Relaxed point defects in CsAlSb4 (Pnma)

Each is one defect in a periodic cell, named by the atoms that it adds and removes. Nearby atoms may have rearranged, and its site needn't be the most stable one. Unless it was free, the lattice is the bulk crystal's, which may come from another functional.

Al in place of one Cs atom (Al13Cs11Sb48, charge -1, atomic moments summing to 0.4 μB), relaxed in r2SCAN:
72
Lattice="10.97 0 0 0 12.8173 0 0 0 18.8221" pbc="T T T"
Sb 10.513 9.628 0.997
Sb 10.388 1.207 1.142
Sb 10.414 5.181 1.133
Cs 7.273 7.348 1.164
Cs 7.257 11.855 1.168
Sb 3.417 3.196 2.012
Sb 3.321 7.458 2.026
Sb 3.343 11.788 2.041
Al 1.775 1.131 2.532
Al 1.798 5.276 2.527
Al 1.803 9.621 2.514
Al 8.453 3.214 2.72
Sb 6.62 1.194 4.198
Sb 6.527 5.226 4.188
Sb 6.389 9.576 4.231
Sb 4.581 3.186 4.617
Sb 4.616 11.799 4.618
Sb 10.035 11.795 4.64
Sb 4.464 7.473 4.653
Sb 10.101 7.474 4.67
Sb 10.228 3.236 4.934
Sb 1.071 0.997 5.12
Sb 1.123 5.416 5.126
Sb 0.988 9.636 5.066
Al 7.393 1.099 6.8
Al 7.372 5.306 6.773
Al 7.336 9.604 6.755
Sb 8.902 7.47 7.266
Sb 8.905 11.741 7.26
Sb 8.924 3.213 7.466
Cs 1.944 3.2 8.171
Cs 1.897 7.522 8.158
Cs 1.921 11.726 8.155
Sb 5.149 1.062 8.342
Sb 5.142 5.354 8.34
Sb 5.149 9.613 8.375
Sb 5.768 3.206 10.169
Sb 5.79 7.47 10.194
Sb 5.792 11.753 10.192
Cs 9.014 1.053 10.729
Cs 9.015 5.358 10.74
Cs 9.016 9.607 10.679
Sb 2.024 1.06 11.477
Sb 2.02 5.342 11.476
Sb 2.026 9.608 11.473
Al 3.62 3.204 11.839
Al 3.628 7.476 11.847
Al 3.629 11.743 11.846
Sb 10.068 3.197 13.83
Sb 10.076 7.479 13.827
Sb 10.073 11.738 13.811
Sb 6.48 1.046 13.987
Sb 6.481 5.33 13.992
Sb 6.477 9.597 14.017
Sb 1.008 1.044 14.15
Sb 1.008 5.318 14.15
Sb 1.016 9.597 14.151
Sb 4.581 3.204 14.348
Sb 4.572 7.475 14.368
Sb 4.572 11.749 14.366
Al 9.069 3.201 16.348
Al 9.095 7.47 16.343
Al 9.099 11.749 16.331
Sb 7.483 1.064 16.659
Sb 7.48 5.33 16.663
Sb 7.49 9.609 16.686
Cs 3.542 1.096 17.493
Cs 3.527 5.311 17.495
Cs 3.398 9.61 17.48
Sb 0.194 3.187 18.063
Sb 0.179 7.417 18.105
Sb 0.203 11.784 18.053

Al in place of one Cs atom (Al13Cs11Sb48, charge -3, atomic moments summing to 0.4 μB), relaxed in r2SCAN:
72
Lattice="10.97 0 0 0 12.8173 0 0 0 18.8221" pbc="T T T"
Sb 10.457 9.644 0.931
Sb 10.268 1.238 1.219
Sb 10.257 5.102 1.224
Cs 7.223 7.389 1.204
Cs 7.21 11.821 1.255
Sb 3.385 3.211 2.032
Sb 3.229 7.421 1.979
Sb 3.277 11.811 1.995
Al 1.752 9.617 2.443
Al 1.712 1.154 2.534
Al 1.697 5.248 2.522
Al 8.616 3.161 2.961
Sb 6.843 5.104 4.088
Sb 6.695 1.243 4.175
Sb 6.075 9.514 4.272
Sb 4.668 3.315 4.599
Sb 10.032 11.82 4.608
Sb 4.536 11.889 4.593
Sb 3.974 7.548 4.735
Sb 10.225 7.522 4.701
Sb 1.111 0.946 5.143
Sb 10.317 3.214 5.061
Sb 1.235 9.596 5.058
Sb 1.225 5.451 5.16
Al 7.488 5.256 6.713
Al 7.287 9.57 6.686
Al 7.445 1.093 6.769
Sb 8.882 11.687 7.219
Sb 8.919 7.484 7.253
Sb 8.98 3.169 7.573
Cs 1.997 3.199 8.123
Cs 1.901 11.698 8.136
Sb 5.194 5.356 8.244
Cs 1.88 7.509 8.153
Sb 5.169 1.036 8.296
Sb 5.152 9.595 8.38
Sb 5.741 3.204 10.113
Sb 5.769 7.435 10.182
Sb 5.767 11.746 10.193
Cs 8.975 9.597 10.63
Cs 8.977 1.022 10.717
Cs 8.99 5.348 10.733
Sb 2.003 1.054 11.456
Sb 1.993 5.325 11.466
Sb 2.007 9.593 11.467
Al 3.61 3.195 11.809
Al 3.608 7.456 11.833
Al 3.604 11.733 11.837
Sb 10.031 3.184 13.839
Sb 10.035 7.478 13.811
Sb 10.046 11.719 13.78
Sb 6.45 1.026 14.002
Sb 6.465 5.32 13.995
Sb 6.45 9.587 14.016
Sb 0.976 1.028 14.127
Sb 0.967 5.315 14.138
Sb 0.989 9.584 14.156
Sb 4.555 3.196 14.326
Sb 4.548 7.459 14.357
Sb 4.535 11.735 14.366
Al 9.12 11.734 16.324
Al 9.046 3.187 16.37
Al 9.107 7.466 16.353
Sb 7.467 1.037 16.664
Sb 7.463 5.331 16.662
Sb 7.49 9.605 16.676
Cs 3.488 1.096 17.515
Cs 3.463 5.29 17.515
Cs 3.362 9.579 17.501
Sb 0.223 11.765 18.007
Sb 0.126 3.179 18.127
Sb 0.172 7.412 18.105

Al in place of one Sb atom (Al13Cs12Sb47, charge +2), loosely relaxed in r2SCAN:
72
Lattice="10.97 0 0 0 12.8173 0 0 0 18.8221" pbc="T T T"
Sb 10.555 1.095 0.853
Sb 10.534 5.341 0.866
Sb 10.609 9.626 0.892
Cs 7.339 3.209 1.235
Cs 7.359 7.485 1.237
Cs 7.375 11.755 1.251
Sb 3.468 11.784 2.033
Sb 3.467 7.458 2.053
Al 1.837 9.625 2.438
Al 1.691 0.9 2.458
Al 1.683 5.529 2.455
Al 2.697 3.215 3.476
Sb 6.218 1.116 4.334
Sb 6.213 5.284 4.346
Sb 6.319 9.608 4.318
Sb 10.113 7.485 4.537
Sb 10.098 11.764 4.567
Sb 10.042 3.208 4.682
Sb 4.406 11.748 4.738
Sb 4.408 7.494 4.757
Sb 1.027 9.62 5.006
Sb 1.047 1.104 5.108
Sb 1.043 5.285 5.113
Sb 4.547 3.21 5.42
Al 7.352 1.019 6.794
Al 7.348 5.348 6.794
Al 7.423 9.588 6.778
Sb 8.997 7.445 7.17
Sb 9.002 11.751 7.193
Sb 8.878 3.188 7.271
Cs 1.98 7.511 8.205
Cs 1.98 11.699 8.219
Cs 1.867 3.189 8.342
Sb 5.194 1.02 8.442
Sb 5.201 5.37 8.455
Sb 5.282 9.593 8.454
Sb 5.808 3.187 10.232
Sb 5.862 7.477 10.304
Sb 5.853 11.724 10.289
Cs 9.094 9.601 10.649
Cs 9.063 1.054 10.684
Cs 9.07 5.328 10.673
Sb 2.074 1.053 11.531
Sb 2.078 5.349 11.528
Sb 2.071 9.609 11.532
Al 3.658 3.201 11.899
Al 3.671 7.486 11.907
Al 3.67 11.736 11.907
Sb 10.068 3.195 13.766
Sb 10.054 7.466 13.768
Sb 10.05 11.734 13.769
Sb 6.542 1.057 14.04
Sb 6.54 5.334 14.036
Sb 6.564 9.608 14.047
Sb 0.982 1.033 14.168
Sb 0.988 5.319 14.166
Sb 0.981 9.585 14.171
Sb 4.645 3.211 14.39
Sb 4.655 7.498 14.401
Sb 4.652 11.746 14.402
Al 9.127 3.207 16.286
Al 9.115 7.48 16.29
Al 9.116 11.75 16.291
Sb 7.544 1.072 16.716
Sb 7.542 5.338 16.711
Sb 7.542 9.614 16.731
Cs 3.566 1.079 17.388
Cs 3.571 5.369 17.388
Cs 3.572 9.624 17.434
Sb 0.352 3.225 17.904
Sb 0.322 7.479 17.922
Sb 0.329 11.763 17.913

Al in place of one Sb atom (Al13Cs12Sb47, charge +1, atomic moments summing to 0.4 μB), relaxed in r2SCAN:
72
Lattice="10.97 0 0 0 12.8173 0 0 0 18.8221" pbc="T T T"
Sb 10.631 1.063 0.871
Sb 10.628 5.356 0.872
Sb 10.621 9.615 0.883
Cs 7.452 3.21 1.273
Cs 7.399 7.475 1.267
Cs 7.407 11.75 1.278
Sb 3.487 7.509 2.047
Sb 3.487 11.722 2.034
Al 1.801 0.919 2.468
Al 1.808 5.484 2.457
Al 1.832 9.615 2.467
Al 2.898 3.205 3.151
Sb 6.287 1.092 4.34
Sb 6.28 5.309 4.35
Sb 6.381 9.606 4.353
Sb 10.045 3.213 4.629
Sb 10.02 7.493 4.623
Sb 10.021 11.764 4.641
Sb 4.451 7.507 4.738
Sb 4.454 11.74 4.724
Sb 0.982 5.333 5.047
Sb 0.957 9.614 5.017
Sb 0.989 1.068 5.055
Sb 4.55 3.212 5.265
Al 7.349 1.034 6.826
Al 7.349 5.354 6.825
Al 7.365 9.598 6.859
Sb 8.904 3.196 7.242
Sb 8.951 7.468 7.27
Sb 8.95 11.742 7.282
Cs 1.865 3.198 8.247
Cs 1.934 7.488 8.167
Cs 1.937 11.724 8.172
Sb 5.165 1.039 8.44
Sb 5.169 5.357 8.444
Sb 5.193 9.603 8.479
Sb 5.795 3.195 10.238
Sb 5.834 7.469 10.291
Sb 5.831 11.741 10.288
Cs 9.054 1.073 10.675
Cs 9.06 5.323 10.669
Cs 9.064 9.606 10.678
Sb 2.06 1.061 11.522
Sb 2.063 5.342 11.521
Sb 2.068 9.61 11.517
Al 3.648 3.203 11.901
Al 3.659 7.477 11.908
Al 3.658 11.747 11.908
Sb 10.053 3.196 13.773
Sb 10.049 7.467 13.767
Sb 10.047 11.742 13.77
Sb 6.522 1.059 14.056
Sb 6.523 5.33 14.051
Sb 6.525 9.606 14.063
Sb 0.979 1.041 14.164
Sb 0.981 5.318 14.163
Sb 0.979 9.588 14.159
Sb 4.622 3.211 14.407
Sb 4.626 7.485 14.414
Sb 4.622 11.756 14.415
Al 9.122 3.203 16.299
Al 9.113 7.478 16.292
Al 9.113 11.749 16.296
Sb 7.534 1.069 16.728
Sb 7.537 5.337 16.722
Sb 7.538 9.612 16.733
Cs 3.555 1.067 17.445
Cs 3.559 5.361 17.442
Cs 3.579 9.62 17.451
Sb 0.349 3.21 17.901
Sb 0.335 7.489 17.891
Sb 0.337 11.742 17.893

Sb in place of one Cs atom (Al12Cs11Sb49, charge +2), relaxed in r2SCAN:
72
Lattice="10.97 0 0 0 12.8173 0 0 0 18.8221" pbc="T T T"
Sb 10.526 9.618 1.046
Sb 10.564 1.223 1.07
Sb 10.572 5.18 1.073
Cs 7.269 7.341 1.148
Cs 7.264 11.881 1.118
Sb 3.48 3.196 2.036
Sb 3.341 7.469 2.004
Sb 3.352 11.753 1.987
Al 1.879 1.109 2.545
Al 1.818 9.606 2.544
Sb 8.452 3.206 2.59
Al 1.886 5.278 2.563
Sb 6.548 1.138 4.247
Sb 6.427 9.602 4.221
Sb 6.493 5.232 4.285
Sb 4.565 7.433 4.587
Sb 10.017 11.732 4.65
Sb 4.582 11.775 4.557
Sb 4.554 3.169 4.675
Sb 10.027 7.505 4.65
Sb 10.188 3.214 4.939
Sb 1.007 0.976 5.075
Sb 1.014 5.423 5.091
Sb 0.97 9.607 5.084
Al 7.325 1.037 6.838
Al 7.297 9.617 6.784
Al 7.326 5.369 6.855
Sb 8.888 7.497 7.266
Sb 8.895 11.732 7.269
Sb 8.818 3.201 7.399
Cs 1.903 3.193 8.229
Cs 1.85 7.503 8.236
Cs 1.852 11.734 8.237
Sb 5.096 1.049 8.363
Sb 5.093 5.354 8.367
Sb 5.105 9.614 8.368
Sb 5.779 3.199 10.161
Sb 5.78 7.48 10.182
Sb 5.785 11.741 10.184
Cs 9.03 9.608 10.733
Cs 9.042 1.042 10.757
Cs 9.034 5.361 10.755
Sb 2.033 1.067 11.506
Sb 2.033 5.344 11.497
Sb 2.036 9.614 11.504
Al 3.634 3.208 11.849
Al 3.634 7.476 11.856
Al 3.634 11.752 11.854
Sb 10.108 3.198 13.814
Sb 10.109 7.475 13.839
Sb 10.111 11.741 13.84
Sb 6.496 1.063 13.977
Sb 6.511 5.339 13.98
Sb 6.485 9.608 14.002
Sb 1.039 1.051 14.184
Sb 1.039 5.315 14.176
Sb 1.041 9.592 14.176
Sb 4.611 3.223 14.344
Sb 4.601 7.477 14.36
Sb 4.595 11.766 14.358
Al 9.067 3.217 16.294
Al 9.033 7.488 16.303
Al 9.025 11.758 16.305
Sb 7.481 1.101 16.659
Sb 7.481 5.326 16.667
Sb 7.448 9.616 16.69
Cs 3.599 1.104 17.441
Cs 3.418 9.621 17.417
Cs 3.587 5.33 17.457
Sb 0.259 3.202 17.954
Sb 0.1 7.417 18.111
Sb 0.102 11.813 18.087

Sb in place of one Cs atom (Al12Cs11Sb49, charge -2), relaxed in r2SCAN:
72
Lattice="10.97 0 0 0 12.8173 0 0 0 18.8221" pbc="T T T"
Sb 10.403 1.087 0.942
Sb 10.544 9.615 0.863
Sb 10.394 5.286 0.963
Cs 7.276 7.372 1.283
Cs 7.268 11.815 1.3
Sb 3.335 3.205 2.039
Sb 3.302 7.444 2.029
Sb 3.316 11.792 2.022
Al 1.71 1.104 2.455
Al 1.707 5.302 2.457
Al 1.781 9.623 2.452
Sb 8.455 3.042 2.983
Sb 6.422 1.143 4.212
Sb 6.374 5.256 4.22
Sb 6.031 9.574 4.338
Sb 10.041 11.799 4.609
Sb 4.426 3.218 4.679
Sb 10.17 7.545 4.655
Sb 4.269 11.762 4.726
Sb 4.142 7.39 4.765
Sb 10.311 3.252 5.003
Sb 1.093 0.955 5.081
Sb 1.203 5.534 5.094
Sb 1.103 9.688 5.054
Al 7.369 1.085 6.742
Al 7.361 5.326 6.74
Al 7.264 9.608 6.733
Sb 8.883 7.499 7.216
Sb 8.874 11.726 7.217
Sb 8.883 3.205 7.45
Cs 1.985 3.219 8.131
Cs 1.866 7.536 8.163
Cs 1.904 11.735 8.169
Sb 5.161 1.057 8.357
Sb 5.173 5.38 8.377
Sb 5.156 9.609 8.453
Sb 5.789 3.207 10.183
Sb 5.805 11.773 10.234
Sb 5.814 7.467 10.264
Cs 9.024 9.615 10.624
Cs 9.03 1.055 10.686
Cs 9.031 5.365 10.688
Sb 2.054 1.07 11.483
Sb 2.057 5.34 11.485
Sb 2.062 9.613 11.486
Al 3.656 3.205 11.865
Al 3.649 7.477 11.893
Al 3.652 11.755 11.886
Sb 10.046 3.202 13.784
Sb 10.071 7.487 13.768
Sb 10.066 11.735 13.751
Sb 6.539 1.04 14.029
Sb 6.538 5.332 14.024
Sb 6.519 9.594 14.048
Sb 0.987 1.05 14.135
Sb 0.988 5.319 14.139
Sb 1.011 9.601 14.15
Sb 4.638 3.203 14.371
Sb 4.617 7.467 14.408
Sb 4.618 11.755 14.403
Al 9.123 3.202 16.332
Al 9.161 7.46 16.313
Al 9.172 11.747 16.302
Sb 7.552 1.056 16.701
Sb 7.538 5.335 16.697
Sb 7.573 9.608 16.707
Cs 3.6 1.107 17.531
Cs 3.601 5.294 17.538
Cs 3.545 9.599 17.51
Sb 0.36 11.729 17.913
Sb 0.269 3.202 18.011
Sb 0.331 7.45 17.955

Sb in place of one Cs atom (Al12Cs11Sb49, charge +1, atomic moments summing to 0.4 μB), relaxed in r2SCAN:
72
Lattice="10.97 0 0 0 12.8173 0 0 0 18.8221" pbc="T T T"
Sb 10.511 1.102 0.988
Sb 10.528 9.625 0.996
Sb 10.552 5.144 1.104
Cs 7.278 11.867 1.149
Cs 7.285 7.329 1.161
Sb 3.457 3.18 2.041
Sb 3.342 7.472 2.039
Sb 3.352 11.76 1.997
Al 1.815 1.102 2.491
Al 1.803 9.608 2.517
Al 1.883 5.273 2.559
Sb 8.482 3.222 2.697
Sb 6.388 9.58 4.235
Sb 6.561 1.195 4.261
Sb 6.391 5.329 4.256
Sb 4.606 11.804 4.556
Sb 9.986 11.764 4.638
Sb 4.529 3.201 4.683
Sb 4.418 7.523 4.688
Sb 10.046 7.497 4.651
Sb 10.232 3.223 4.982
Sb 1.026 0.964 5.057
Sb 1.059 5.44 5.104
Sb 0.955 9.635 5.057
Al 7.352 1.055 6.845
Al 7.307 5.37 6.804
Al 7.302 9.616 6.78
Sb 8.886 7.487 7.261
Sb 8.901 11.731 7.274
Sb 8.826 3.228 7.423
Cs 1.927 3.195 8.204
Cs 1.862 7.522 8.216
Cs 1.877 11.733 8.203
Sb 5.12 1.057 8.369
Sb 5.109 5.363 8.382
Sb 5.126 9.615 8.393
Sb 5.782 3.205 10.177
Sb 5.788 7.479 10.209
Sb 5.795 11.752 10.198
Cs 9.034 1.058 10.743
Cs 9.029 9.603 10.716
Cs 9.034 5.367 10.751
Sb 2.034 1.065 11.49
Sb 2.034 5.345 11.488
Sb 2.038 9.615 11.493
Al 3.631 3.206 11.85
Al 3.631 7.479 11.862
Al 3.637 11.752 11.857
Sb 10.099 3.207 13.81
Sb 10.111 7.477 13.84
Sb 10.089 11.742 13.797
Sb 6.495 1.055 13.987
Sb 6.492 5.337 13.981
Sb 6.474 9.599 14.008
Sb 1.02 1.048 14.161
Sb 1.041 5.315 14.168
Sb 1.033 9.608 14.162
Sb 4.6 3.214 14.35
Sb 4.58 7.474 14.375
Sb 4.586 11.761 14.37
Al 9.082 3.209 16.305
Al 9.049 7.475 16.313
Al 9.078 11.748 16.291
Sb 7.503 1.079 16.66
Sb 7.484 5.318 16.657
Sb 7.474 9.618 16.682
Cs 3.432 9.586 17.447
Cs 3.597 1.095 17.458
Cs 3.576 5.315 17.479
Sb 0.259 3.177 17.976
Sb 0.232 11.726 17.972
Sb 0.11 7.376 18.125

Sb in place of one Cs atom (Al12Cs11Sb49, charge -1, atomic moments summing to 0.4 μB), relaxed in r2SCAN:
72
Lattice="10.97 0 0 0 12.8173 0 0 0 18.8221" pbc="T T T"
Sb 10.491 1.022 0.867
Sb 10.538 9.635 0.87
Sb 10.474 5.258 0.979
Cs 7.288 7.357 1.211
Cs 7.277 11.853 1.244
Sb 3.393 3.193 2.035
Sb 3.337 11.764 2.037
Sb 3.331 7.469 2.055
Al 1.753 1.096 2.437
Al 1.781 5.298 2.457
Al 1.766 9.613 2.457
Sb 8.388 3.094 2.911
Sb 6.366 5.298 4.244
Sb 6.463 1.199 4.28
Sb 6.227 9.555 4.304
Sb 10.056 7.517 4.632
Sb 9.948 11.804 4.602
Sb 4.439 3.236 4.689
Sb 4.446 11.748 4.665
Sb 4.256 7.487 4.761
Sb 1.027 0.958 5.04
Sb 10.25 3.238 4.983
Sb 0.956 9.672 5.021
Sb 1.105 5.492 5.06
Al 7.361 1.081 6.826
Al 7.321 5.35 6.778
Al 7.287 9.609 6.777
Sb 8.888 7.49 7.244
Sb 8.885 11.733 7.251
Sb 8.868 3.229 7.445
Cs 1.957 3.211 8.153
Cs 1.868 7.541 8.175
Cs 1.909 11.733 8.153
Sb 5.153 1.069 8.41
Sb 5.136 5.362 8.405
Sb 5.135 9.613 8.435
Sb 5.802 3.214 10.224
Sb 5.814 7.476 10.248
Sb 5.815 11.754 10.238
Cs 9.041 1.051 10.707
Cs 9.042 5.378 10.71
Cs 9.044 9.608 10.653
Sb 2.057 1.066 11.489
Sb 2.051 5.343 11.494
Sb 2.061 9.616 11.498
Al 3.647 3.206 11.876
Al 3.648 7.478 11.883
Al 3.655 11.753 11.888
Sb 10.075 3.206 13.793
Sb 10.082 7.484 13.794
Sb 10.071 11.736 13.757
Sb 6.516 1.039 14.031
Sb 6.509 5.331 14.019
Sb 6.496 9.595 14.04
Sb 0.998 1.044 14.144
Sb 1.009 5.325 14.157
Sb 1.015 9.605 14.16
Sb 4.616 3.2 14.383
Sb 4.596 7.468 14.401
Sb 4.599 11.75 14.41
Al 9.114 3.202 16.325
Al 9.119 7.462 16.316
Al 9.148 11.747 16.294
Sb 7.543 1.064 16.697
Sb 7.522 5.325 16.687
Sb 7.541 9.614 16.697
Cs 3.598 1.105 17.519
Cs 3.586 5.298 17.529
Cs 3.554 9.565 17.496
Sb 0.375 11.697 17.859
Sb 0.284 3.192 17.97
Sb 0.272 7.429 17.99

Sb in place of one Al atom (Al11Cs12Sb49, charge +2), relaxed in r2SCAN:
72
Lattice="10.97 0 0 0 12.8173 0 0 0 18.8221" pbc="T T T"
Sb 10.574 1.058 0.649
Sb 10.622 5.322 0.853
Sb 10.624 9.601 0.856
Cs 7.379 3.204 1.266
Cs 7.398 7.46 1.277
Cs 7.385 11.712 1.267
Sb 3.428 7.458 2.105
Sb 3.454 3.31 2.155
Sb 3.464 11.604 2.163
Sb 1.786 1.045 2.511
Al 1.75 5.393 2.541
Al 1.752 9.522 2.543
Sb 6.351 1.047 4.362
Sb 6.323 5.319 4.373
Sb 6.32 9.586 4.368
Sb 9.844 3.274 4.618
Sb 9.849 11.676 4.624
Sb 9.917 7.471 4.667
Sb 4.459 3.186 4.838
Sb 4.422 7.469 4.784
Sb 4.464 11.754 4.844
Sb 0.667 1.056 5.127
Sb 0.844 5.322 5.065
Sb 0.848 9.588 5.068
Al 7.284 1.053 6.891
Al 7.278 5.331 6.901
Al 7.273 9.591 6.9
Sb 8.873 3.19 7.292
Sb 8.857 7.462 7.309
Sb 8.864 11.732 7.297
Cs 1.882 3.203 8.236
Cs 1.856 7.453 8.208
Cs 1.876 11.709 8.229
Sb 5.115 1.05 8.5
Sb 5.11 5.319 8.506
Sb 5.104 9.594 8.505
Sb 5.805 3.181 10.301
Sb 5.806 7.455 10.297
Sb 5.803 11.728 10.297
Cs 9.06 1.048 10.697
Cs 9.061 5.327 10.694
Cs 9.061 9.59 10.696
Sb 2.074 1.053 11.556
Sb 2.075 5.324 11.559
Sb 2.078 9.595 11.561
Al 3.658 3.189 11.96
Al 3.659 7.46 11.953
Al 3.657 11.738 11.958
Sb 10.054 3.182 13.763
Sb 10.044 7.459 13.776
Sb 10.056 11.729 13.762
Sb 6.555 1.042 14.093
Sb 6.564 5.311 14.086
Sb 6.562 9.593 14.087
Sb 0.976 1.032 14.189
Sb 0.969 5.308 14.191
Sb 0.972 9.575 14.193
Sb 4.669 7.467 14.44
Sb 4.661 3.197 14.452
Sb 4.657 11.738 14.45
Al 9.134 3.196 16.282
Al 9.142 7.461 16.306
Al 9.134 11.725 16.281
Sb 7.582 1.051 16.767
Sb 7.57 5.324 16.76
Sb 7.57 9.594 16.761
Cs 3.65 1.061 17.466
Cs 3.636 5.362 17.462
Cs 3.64 9.571 17.464
Sb 0.421 3.244 17.824
Sb 0.418 11.68 17.829
Sb 0.376 7.462 17.89

Sb in place of one Al atom (Al11Cs12Sb49, charge -2), relaxed in r2SCAN:
72
Lattice="10.97 0 0 0 12.8173 0 0 0 18.8221" pbc="T T T"
Sb 10.047 1.159 0.217
Sb 10.706 5.3 0.924
Sb 10.822 9.917 1.03
Cs 7.168 3.289 1.315
Cs 7.599 7.569 1.33
Cs 7.455 11.716 1.357
Sb 1.164 0.133 2.149
Sb 3.539 7.339 2.151
Sb 3.329 2.941 2.324
Sb 3.763 11.546 2.272
Al 1.949 5.196 2.547
Al 2.041 9.531 2.569
Sb 6.601 5.368 4.44
Sb 6.527 1.082 4.467
Sb 6.59 9.602 4.487
Sb 9.959 3.21 4.621
Sb 0.902 1.028 4.833
Sb 4.624 3.252 4.812
Sb 4.661 7.469 4.798
Sb 9.98 7.469 4.759
Sb 9.932 11.69 4.754
Sb 4.695 11.738 4.925
Sb 0.901 5.305 5.02
Sb 0.93 9.595 5.032
Al 7.431 1.043 6.997
Al 7.46 5.342 6.981
Al 7.424 9.574 7.045
Sb 9.044 3.172 7.347
Sb 9.048 7.463 7.461
Sb 8.981 11.718 7.479
Cs 2.022 3.171 8.032
Cs 1.962 11.781 8.046
Cs 2.006 7.464 8.057
Sb 5.222 5.329 8.521
Sb 5.217 1.064 8.577
Sb 5.176 9.618 8.552
Sb 5.808 3.202 10.413
Sb 5.786 7.468 10.368
Sb 5.815 11.751 10.427
Cs 9.011 1.082 10.671
Cs 9.013 5.359 10.688
Cs 8.995 9.573 10.722
Sb 1.982 5.347 11.413
Sb 1.991 9.616 11.434
Sb 2.013 1.074 11.462
Al 3.566 3.227 11.927
Al 3.552 7.473 11.897
Al 3.572 11.747 11.939
Sb 9.976 3.235 13.684
Sb 9.974 11.745 13.676
Sb 9.999 7.473 13.793
Sb 6.327 1.062 13.938
Sb 0.888 1.066 14.094
Sb 0.946 5.318 14.082
Sb 6.321 5.348 14.092
Sb 0.926 9.613 14.092
Sb 6.313 9.596 14.079
Sb 4.448 3.191 14.471
Sb 4.398 7.484 14.463
Sb 4.45 11.781 14.483
Al 9.051 3.276 16.208
Al 9.008 11.721 16.18
Al 9.119 7.473 16.346
Sb 7.574 1.092 16.722
Sb 7.462 5.373 16.715
Sb 7.469 9.592 16.692
Cs 3.538 5.334 17.636
Cs 3.523 9.601 17.638
Cs 3.525 1.081 17.74
Sb 0.314 3.354 17.726
Sb 0.285 11.76 17.676
Sb 0.291 7.501 17.984

Sb in place of one Al atom (Al11Cs12Sb49, charge +1, atomic moments summing to 0.4 μB), relaxed in r2SCAN:
72
Lattice="10.97 0 0 0 12.8173 0 0 0 18.8221" pbc="T T T"
Sb 10.289 1.061 0.532
Sb 10.635 5.31 0.869
Sb 10.64 9.622 0.869
Cs 7.335 3.23 1.285
Cs 7.411 7.458 1.278
Cs 7.344 11.687 1.281
Sb 3.425 7.458 2.104
Sb 3.479 3.295 2.175
Sb 3.499 11.61 2.191
Sb 1.713 1.038 2.408
Al 1.785 5.367 2.544
Al 1.788 9.545 2.544
Sb 6.37 1.046 4.378
Sb 6.374 5.335 4.397
Sb 6.394 9.57 4.395
Sb 9.876 3.249 4.644
Sb 9.875 11.703 4.645
Sb 9.925 7.469 4.701
Sb 4.492 3.207 4.839
Sb 4.464 7.476 4.773
Sb 4.515 11.722 4.853
Sb 0.748 1.052 5.1
Sb 0.859 5.319 5.064
Sb 0.853 9.595 5.061
Al 7.297 1.05 6.904
Al 7.305 5.336 6.928
Al 7.311 9.573 6.93
Sb 8.885 3.183 7.316
Sb 8.882 11.732 7.319
Sb 8.904 7.452 7.361
Cs 1.883 3.201 8.204
Cs 1.888 7.46 8.177
Cs 1.883 11.714 8.194
Sb 5.122 1.051 8.51
Sb 5.119 5.323 8.515
Sb 5.121 9.594 8.508
Sb 5.808 3.182 10.315
Sb 5.804 7.458 10.31
Sb 5.807 11.73 10.311
Cs 9.055 1.049 10.691
Cs 9.053 5.327 10.703
Cs 9.054 9.592 10.702
Sb 2.071 1.053 11.543
Sb 2.069 5.325 11.533
Sb 2.067 9.602 11.542
Al 3.643 7.465 11.943
Al 3.651 3.191 11.956
Al 3.653 11.738 11.956
Sb 10.047 3.188 13.741
Sb 10.047 11.728 13.743
Sb 10.048 7.458 13.776
Sb 6.541 1.04 14.076
Sb 6.523 5.32 14.078
Sb 6.529 9.583 14.075
Sb 0.963 1.033 14.173
Sb 0.971 5.3 14.168
Sb 0.971 9.58 14.177
Sb 4.623 7.469 14.441
Sb 4.64 3.186 14.454
Sb 4.643 11.741 14.454
Al 9.134 3.211 16.265
Al 9.139 7.46 16.307
Al 9.135 11.713 16.266
Sb 7.556 5.328 16.741
Sb 7.558 9.591 16.739
Sb 7.611 1.052 16.775
Cs 3.646 1.058 17.502
Cs 3.611 5.352 17.484
Cs 3.61 9.584 17.493
Sb 0.386 3.228 17.83
Sb 0.387 11.704 17.833
Sb 0.359 7.464 17.908
